Relaxed structures: Fm-3m Ag(100) on Ia-3d Y3Al5O12(110)

12 cells of Ag(100) on 1 of Y3Al5O12(110), with [05-1] along [1-1-1]; the film is strained by +3.8% and −2.2% in the plane and −1.0% along its normal. The learned potential PET-MAD placed the film on the substrate, for up to three pairs of terminations. DFT then relaxed up to 6 Å on each side of the interface, with the rest of the substrate held and the rest of the film rigid, and the same atoms of each slab alone.

The interface (Ag72Al50O120Y30), relaxed in r2SCAN+rVV10:
272
Lattice="10.3752 0 0 -3.4584 9.7819 0 0 0 46.08" pbc="T T F"
O 2.892 2.296 6.545
O 6.026 1.923 6.643
Y 6.268 4.743 6.899
Al 4.393 2.214 7.311
O -0.396 4.885 7.254
O 2.365 5.058 7.322
Y 1.126 3.179 7.413
O 9.148 1.067 7.54
Al 7.525 1.707 7.633
Y 0.945 6.583 7.738
O 2.607 8.514 7.652
O 4.731 6.338 7.881
Al 4.174 7.964 7.946
O 7.456 6.003 7.992
O 7.617 3.453 8.082
O 4.798 3.785 8.073
O 1.243 1.221 8.626
O 0.262 8.615 8.616
Al -1.569 4.86 8.676
Al 10.16 0.236 8.831
Al 3.474 4.933 8.752
Al 1.756 9.605 8.871
O 5.304 8.722 9.002
O 6.725 1.007 9.094
O 4.188 1.4 9.1
O 2.338 3.563 9.438
O -0.522 6.25 9.501
O -0.543 3.616 9.63
O 2.372 6.262 9.607
Al 2.487 1.818 9.662
Y 6.206 6.728 9.737
O -2.572 8.49 9.694
Al -0.863 7.964 9.767
Y 6.189 3.144 9.897
O 4.669 4.9 10.311
O 7.504 4.935 10.339
O 9.819 0.797 10.546
O 2.14 9.021 10.561
Y 0.882 4.869 10.848
Al 9.49 2.49 10.906
Y 7.756 0.021 10.98
Al 2.604 7.348 10.956
O 2.281 1.379 11.389
O 7.802 2.295 11.377
O 4.287 7.559 11.36
O -0.493 8.421 11.48
Al 4.314 4.298 11.925
Y -2.606 9.163 11.91
Y 4.281 0.581 11.989
O 5.27 2.787 11.957
Al 7.79 5.514 11.961
O 6.797 6.979 11.988
O 0.138 3.12 12.186
O 1.591 6.662 12.186
O 2.621 3.998 12.329
O -0.892 5.784 12.329
O 6.45 0.593 12.85
O 5.654 9.189 12.85
Al 1.729 2.446 13.018
Al 6.917 2.446 13.018
Al 0 7.336 13.018
Al 5.188 7.336 13.018
O 7.383 4.298 13.186
O 4.721 5.483 13.186
O 0.837 0.893 13.707
O 0.892 8.889 13.707
O 3.321 1.771 13.85
O -1.592 8.011 13.85
O 8.508 2.062 14.018
O 3.596 7.72 14.018
Al 9.511 0.611 14.077
Y -0.865 4.28 14.077
Y 2.594 5.502 14.077
Al 2.594 9.171 14.077
O 1.263 3.517 14.539
O 0.467 6.264 14.539
O 6.025 2.625 14.707
O 6.08 7.157 14.707
Y 2.594 0 15.136
Al 4.323 2.446 15.136
Y 6.052 4.891 15.136
Al -2.594 7.336 15.136
O 3.925 4.11 15.565
O 8.18 5.672 15.565
O 9.209 0.083 15.733
O 2.895 9.699 15.733
Y 7.781 1.834 16.195
Al 0.865 3.057 16.195
Al 0.865 6.725 16.195
Y 4.323 7.948 16.195
O -0.837 3.518 16.254
O 2.567 6.264 16.254
O 4.021 1.276 16.422
O -2.292 8.506 16.422
O 1.166 1.358 16.565
O 0.563 8.424 16.565
O 7.054 3.833 17.086
O 5.05 5.949 17.086
Al 0 0 17.254
Al 5.188 0 17.254
Al -1.729 4.891 17.254
Al 3.458 4.891 17.254
O 1.867 3.833 17.422
O -0.138 5.949 17.422
O 6.354 1.358 17.943
O 5.751 8.424 17.943
O 9.209 1.276 18.086
O 2.895 8.506 18.086
Y 2.594 1.834 18.313
Al 6.052 3.057 18.313
O 4.35 3.518 18.254
O 7.754 6.264 18.254
Al 6.052 6.725 18.313
Y -0.865 7.948 18.313
O 4.021 0.083 18.775
O -2.292 9.699 18.775
O -1.263 4.11 18.942
O 2.992 5.672 18.942
Y 7.781 0 19.372
Al -0.865 2.446 19.372
Y 0.865 4.891 19.372
Al 2.594 7.336 19.372
O 0.837 2.625 19.801
O 0.892 7.157 19.801
O 6.45 3.517 19.969
O 5.654 6.264 19.969
Al 4.323 0.611 20.431
Y 4.323 4.28 20.431
Y 7.781 5.502 20.431
Al -2.594 9.171 20.431
O 3.321 2.062 20.49
O -1.592 7.72 20.49
O 8.508 1.771 20.658
O 3.596 8.011 20.658
O 6.025 0.893 20.801
O 6.08 8.889 20.801
O 2.196 4.298 21.321
O -0.467 5.483 21.321
Al 1.729 2.446 21.489
Al 6.917 2.446 21.489
Al 0 7.336 21.489
Al 5.188 7.336 21.489
O 1.263 0.593 21.657
O 0.467 9.189 21.657
O 7.821 3.996 22.18
O 4.29 5.786 22.17
O 5.316 3.131 22.286
O 6.785 6.674 22.306
O 0.141 2.816 22.512
O 1.601 6.966 22.526
Y 2.6 9.139 22.52
Y 9.515 0.625 22.556
Al -0.844 4.28 22.566
Al 2.586 5.502 22.567
O 7.377 1.365 22.998
O 4.712 8.404 23.028
O 2.604 2.267 23.173
O -0.891 7.548 23.173
Y 2.565 0 23.557
Al 4.296 2.494 23.566
Y 6.057 4.887 23.581
Al -2.579 7.334 23.593
O 4.683 0.811 23.942
O -2.984 8.995 24.067
O -0.524 4.828 24.206
O 2.328 4.96 24.225
Al 7.79 1.829 24.641
O 9.48 1.331 24.737
Y 0.932 3.106 24.749
Al 4.308 7.913 24.679
O 7.492 6.14 24.847
Y 0.945 6.7 24.826
O 2.617 8.463 24.769
O 4.678 3.599 24.87
O 7.478 3.506 25.023
O 4.694 6.237 24.995
Al 5.112 0.115 25.527
O 1.647 1.032 25.656
Al -1.673 4.898 25.74
O 0.182 8.788 25.661
O 6.746 0.975 25.815
Al 3.477 4.942 25.83
Al -3.411 9.778 25.77
O 5.297 8.665 25.943
O 2.487 3.449 26.395
O -0.664 6.356 26.355
O -0.497 3.635 26.476
O 2.361 6.248 26.547
Y 6.019 3.166 26.74
Y 6.222 6.592 26.692
O 4.452 1.293 26.805
Al 2.766 1.793 26.81
Al -0.937 8.009 26.795
O -2.619 8.402 26.768
O 4.751 4.884 27.212
O 7.513 4.923 27.198
O 9.801 0.839 27.354
Y 7.778 0.016 27.534
Al 9.417 2.534 27.696
O 7.688 2.184 28.018
Ag 0.971 5.209 27.973
Ag 2.639 7.296 28.752
Ag 4.588 0.271 29.209
Ag -2.743 9.311 29.221
Ag 3.957 4.604 29.301
Ag 8.176 5.359 29.319
Ag -0.317 7.631 29.33
Ag 2.289 2.007 29.431
Ag 5.545 7.235 29.549
Ag 6.372 2.837 29.802
Ag 0.043 3.591 29.829
Ag 8.851 1.275 30.095
Ag -2.523 7.355 31.334
Ag 1.534 8.119 31.344
Ag 6.553 0.625 31.436
Ag 4.288 2.401 31.409
Ag 2.167 4.186 31.448
Ag 6.065 5.033 31.41
Ag -0.197 5.791 31.444
Ag 3.724 6.529 31.439
Ag -0.781 9.7 31.37
Ag 5.549 8.921 31.635
Ag 0.539 1.615 31.691
Ag 8.384 3.462 31.652
Ag 6.343 2.842 33.439
Ag 4.642 0.378 33.468
Ag 8.68 1.252 33.461
Ag 2.443 2.083 33.533
Ag 0.111 3.735 33.498
Ag 4.112 4.516 33.487
Ag 8.136 5.412 33.511
Ag 1.788 6.155 33.487
Ag 5.81 6.922 33.51
Ag -0.487 7.767 33.459
Ag 3.491 8.539 33.514
Ag -2.777 9.336 33.52
Ag 2.661 0.02 35.519
Ag 6.696 0.835 35.519
Ag 0.356 1.651 35.519
Ag 4.391 2.466 35.519
Ag 8.425 3.281 35.519
Ag 2.085 4.096 35.519
Ag 6.12 4.911 35.519
Ag -0.221 5.726 35.519
Ag 3.814 6.541 35.519
Ag -2.526 7.357 35.519
Ag 1.509 8.172 35.519
Ag 5.543 8.987 35.519
Ag 4.676 0.427 37.547
Ag 8.71 1.242 37.547
Ag 2.37 2.057 37.547
Ag 6.405 2.872 37.547
Ag 0.064 3.687 37.547
Ag 4.099 4.503 37.547
Ag 8.134 5.318 37.547
Ag 1.794 6.133 37.547
Ag 5.829 6.948 37.547
Ag -0.512 7.763 37.547
Ag 3.523 8.578 37.547
Ag -2.817 9.393 37.547
Ag 2.657 0.02 39.528
Ag 6.692 0.836 39.528
Ag 0.352 1.651 39.528
Ag 4.386 2.466 39.528
Ag 8.421 3.281 39.528
Ag 2.081 4.096 39.528
Ag 6.116 4.911 39.528
Ag -0.225 5.726 39.528
Ag 3.81 6.542 39.528
Ag -2.53 7.357 39.528
Ag 1.504 8.172 39.528
Ag 5.539 8.987 39.528

The strained slab of Fm-3m Ag(100) alone (Ag72), relaxed in r2SCAN+rVV10:
72
Lattice="10.3752 0 0 -3.4584 9.7819 0 0 0 23.04" pbc="T T F"
Ag 4.695 0.44 6.523
Ag 8.73 1.255 6.523
Ag 2.39 2.071 6.523
Ag 6.424 2.886 6.523
Ag 0.084 3.701 6.523
Ag 4.119 4.516 6.523
Ag 8.154 5.331 6.523
Ag 1.813 6.146 6.523
Ag 5.848 6.961 6.523
Ag -0.492 7.777 6.523
Ag 3.542 8.592 6.523
Ag -2.798 9.407 6.523
Ag 2.678 0.032 8.496
Ag 6.713 0.847 8.496
Ag 0.373 1.663 8.496
Ag 4.407 2.478 8.496
Ag 8.442 3.293 8.496
Ag 2.102 4.108 8.496
Ag 6.137 4.923 8.496
Ag -0.204 5.738 8.496
Ag 3.831 6.553 8.496
Ag -2.509 7.369 8.496
Ag 1.525 8.184 8.496
Ag 5.56 8.999 8.496
Ag 4.696 0.439 10.504
Ag 8.731 1.255 10.504
Ag 2.391 2.07 10.504
Ag 6.425 2.885 10.504
Ag 0.085 3.7 10.504
Ag 4.12 4.515 10.504
Ag 8.155 5.33 10.504
Ag 1.814 6.146 10.504
Ag 5.849 6.961 10.504
Ag -0.491 7.776 10.504
Ag 3.543 8.591 10.504
Ag -2.797 9.406 10.504
Ag 2.68 0.031 12.53
Ag 6.714 0.847 12.53
Ag 0.374 1.662 12.53
Ag 4.409 2.477 12.53
Ag 8.444 3.292 12.53
Ag 2.103 4.107 12.53
Ag 6.138 4.922 12.53
Ag -0.202 5.737 12.53
Ag 3.832 6.553 12.53
Ag -2.508 7.368 12.53
Ag 1.527 8.183 12.53
Ag 5.562 8.998 12.53
Ag 4.694 0.438 14.558
Ag 8.729 1.253 14.558
Ag 2.388 2.068 14.558
Ag 6.423 2.883 14.558
Ag 0.083 3.699 14.558
Ag 4.118 4.514 14.558
Ag 8.152 5.329 14.558
Ag 1.812 6.144 14.558
Ag 5.847 6.959 14.558
Ag -0.494 7.774 14.558
Ag 3.541 8.589 14.558
Ag -2.799 9.405 14.558
Ag 2.676 0.032 16.539
Ag 6.71 0.847 16.539
Ag 0.37 1.662 16.539
Ag 4.405 2.477 16.539
Ag 8.44 3.292 16.539
Ag 2.099 4.107 16.539
Ag 6.134 4.923 16.539
Ag -0.207 5.738 16.539
Ag 3.828 6.553 16.539
Ag -2.512 7.368 16.539
Ag 1.523 8.183 16.539
Ag 5.558 8.998 16.539
